Relaxed surfaces of Ba6Cd2As2S5 (R-3m)

Miller indices refer to the conventional cell with roughly a = 4.5 Å, c = 78.3 Å. A slab's termination, or an adsorbate's site, needn't be the most stable one. Unless it was free, the lattice is the bulk crystal's, which may come from another functional.

A (1 0 -1 13) slab (8 As, 24 Ba, 8 Cd and 20 S atoms), relaxed in r2SCAN+rVV10:
60
Lattice="4.5201 0 0 -2.2601 31.1525 0 0 0 27.8224" pbc="T T F"
Cd 2.26 13.627 8.523
As 0 15.008 8.476
Ba 2.26 17.401 8.559
S 0 19.624 8.685
Ba 2.26 21.872 8.787
S 0 24.113 8.903
Ba 2.26 26.355 8.977
S 0 28.602 9.066
Ba 2.26 30.846 9.13
S 2.26 1.947 9.213
Ba 0 4.187 9.279
As 2.26 11.1 9.339
S 2.26 6.446 9.36
Ba 0 8.663 9.385
Cd 0 12.381 10.174
Cd 0 15.632 11.133
As 2.26 17.043 11.815
Ba 0 19.455 11.82
S 2.26 21.727 11.909
Ba 0 23.973 12.04
S 2.26 26.231 12.106
Ba 0 28.483 12.203
S 2.26 30.741 12.255
Ba 2.26 1.841 12.353
S 0 4.099 12.401
Ba 2.26 6.358 12.502
S 0 8.616 12.541
Ba 2.26 10.872 12.711
As 0 13.297 12.723
Cd 2.26 14.699 13.354
Cd 2.26 17.765 14.468
As 0 19.167 15.099
Ba 2.26 21.591 15.111
S 0 23.847 15.282
Ba 2.26 26.106 15.32
S 0 28.364 15.421
Ba 2.26 30.622 15.47
S 2.26 1.723 15.567
Ba 0 3.98 15.619
S 2.26 6.233 15.717
Ba 0 8.491 15.782
S 2.26 10.737 15.914
Ba 0 13.009 16.003
As 2.26 15.42 16.007
Cd 0 16.831 16.689
Cd 0 20.083 17.649
Ba 0 23.8 18.437
As 2.26 21.363 18.484
S 2.26 26.017 18.462
Ba 0 28.277 18.543
S 2.26 30.517 18.609
Ba 2.26 1.617 18.692
S 0 3.861 18.757
Ba 2.26 6.109 18.845
S 0 8.35 18.92
Ba 2.26 10.591 19.036
S 0 12.839 19.137
Ba 2.26 15.062 19.263
As 0 17.455 19.347
Cd 2.26 18.837 19.299

A (1 0 -1 16) slab (8 As, 24 Ba, 8 Cd and 20 S atoms), relaxed in r2SCAN+rVV10:
60
Lattice="4.5201 0 0 0 33.4456 0 0 0 26.7779" pbc="T T F"
As 0 5.815 7.863
Ba 2.26 3.436 8.048
S 0 1.196 8.293
Cd 2.26 7.005 8.431
Ba 2.26 32.428 8.425
S 0 30.185 8.591
Ba 2.26 27.961 8.726
S 0 25.716 8.887
Ba 2.26 23.499 9.016
S 0 21.243 9.166
Ba 2.26 19.044 9.272
S 0 16.775 9.414
Ba 2.26 14.594 9.474
As 0 12.194 9.632
Cd 2.26 10.841 9.715
As 2.26 8.428 10.838
Ba 0 5.926 11.156
S 2.26 3.724 11.272
Ba 0 1.47 11.402
Cd 0 9.79 11.533
S 2.26 32.664 11.552
Ba 0 30.418 11.718
S 2.26 28.168 11.847
Ba 0 25.929 12.024
S 2.26 23.672 12.139
Cd 0 13.043 12.238
Ba 0 21.448 12.307
S 2.26 19.164 12.398
Ba 0 16.945 12.537
As 2.26 14.501 12.753
As 0 10.849 14.025
Ba 2.26 8.406 14.241
S 0 6.187 14.38
Ba 2.26 3.903 14.471
Cd 2.26 12.307 14.54
S 0 1.678 14.639
Ba 2.26 32.868 14.754
S 0 30.628 14.931
Ba 2.26 28.378 15.06
Cd 2.26 15.561 15.245
S 0 26.132 15.226
Ba 2.26 23.88 15.376
S 0 21.626 15.506
Ba 2.26 19.424 15.622
As 0 16.922 15.94
As 2.26 13.157 17.146
Cd 0 14.509 17.063
Ba 0 10.757 17.304
S 2.26 8.575 17.364
Ba 0 6.307 17.506
S 2.26 4.107 17.612
Ba 0 1.851 17.762
S 2.26 33.081 17.891
Ba 0 30.835 18.052
S 2.26 28.611 18.187
Cd 0 18.345 18.347
Ba 0 26.368 18.353
S 2.26 24.154 18.485
Ba 0 21.915 18.73
As 2.26 19.535 18.915

A (0001) slab (2 As, 6 Ba, 2 Cd and 5 S atoms), relaxed in r2SCAN+rVV10:
15
Lattice="4.5201 0 0 -2.2601 3.9146 0 0 0 39.9495" pbc="T T F"
Cd 0 0 8.096
As 0 2.61 8.646
Ba 2.26 1.305 10.754
S 0 0 12.597
Ba 0 2.61 14.44
S 2.26 1.305 16.285
Ba 0 0 18.13
S 0 2.61 19.975
Ba 2.26 1.305 21.82
S 0 0 23.665
Ba 0 2.61 25.51
S 2.26 1.305 27.353
Ba 0 0 29.195
As 0 2.61 31.303
Cd 2.26 1.305 31.854

A (1 0 -1 10) slab (12 As, 36 Ba, 12 Cd and 30 S atoms), relaxed in r2SCAN+rVV10 with the first 32 atoms held:
90
Lattice="9.0403 0 0 0 29.2061 0 0 0 26.3065" pbc="T T F"
Ba 2.26 0.127 11.402
Ba 6.78 0.127 11.402
S 0 2.361 11.745
S 4.52 2.361 11.745
Ba 2.26 4.594 12.088
Ba 6.78 4.594 12.088
S 0 6.827 12.432
S 4.52 6.827 12.432
Cd 0 18.432 12.47
Cd 4.52 18.432 12.47
Ba 2.26 9.061 12.775
Ba 6.78 9.061 12.775
S 0 11.293 13.119
S 4.52 11.293 13.119
As 2.26 19.759 13.266
As 6.78 19.759 13.266
Ba 2.26 13.522 13.464
Ba 6.78 13.522 13.464
Ba 0 22.154 13.529
Ba 4.52 22.154 13.529
As 0 15.917 13.727
As 4.52 15.917 13.727
S 2.26 24.384 13.874
S 6.78 24.384 13.874
Ba 0 26.616 14.218
Ba 4.52 26.616 14.218
Cd 2.26 17.244 14.522
Cd 6.78 17.244 14.522
S 2.26 28.849 14.561
S 6.78 28.849 14.561
Ba 0 1.876 14.904
Ba 4.52 1.876 14.904
Ba 0 28.13 7.95
S 2.103 0.846 8.351
S 6.934 0.842 8.36
Ba 4.522 2.792 8.626
Ba 9.035 3.055 8.676
S 2.298 5.167 9.05
S 6.739 5.181 8.978
Ba 4.522 7.319 9.315
Ba 9.035 7.331 9.325
Cd 2.263 16.717 9.621
Cd 6.778 16.717 9.621
S 2.252 9.553 9.666
S 6.786 9.553 9.674
As 0 18.085 9.749
As 4.52 18.092 9.748
Ba 0 11.717 9.945
Ba 4.519 11.71 9.945
As 2.261 14.118 10.129
As 6.779 14.117 10.128
Ba 2.254 20.437 10.066
Ba 6.787 20.438 10.066
S 4.52 22.618 10.402
S 0.002 22.652 10.406
Ba 2.311 24.827 10.799
Ba 6.732 24.826 10.802
S 0 27.045 10.827
Cd 0 15.295 11.097
Cd 4.52 15.293 11.099
S 4.522 27.003 11.16
S 6.778 4.213 15.149
S 2.26 4.172 15.477
Ba 4.57 6.397 15.506
Ba 8.989 6.395 15.509
S 2.258 8.575 15.904
S 6.781 8.609 15.908
Cd 2.259 20.361 15.896
Cd 6.782 20.366 15.898
Ba 0.005 10.809 16.22
Ba 4.514 10.808 16.221
S 2.26 13.014 16.572
S 6.78 13.011 16.571
Ba 4.521 15.208 16.926
Ba 9.039 15.209 16.926
As 0.003 21.53 16.865
As 4.519 21.53 16.859
Ba 2.266 23.929 17.048
Ba 6.778 23.942 17.058
As 2.26 17.558 17.245
As 6.78 17.561 17.244
S 4.56 26.06 17.335
S 9.003 26.072 17.264
Cd 0.001 18.932 17.372
Cd 4.519 18.932 17.368
Ba 2.264 28.184 17.635
Ba 6.778 28.448 17.686
S 0.157 1.182 17.959
S 4.366 1.186 17.95
Ba 2.259 3.106 18.354
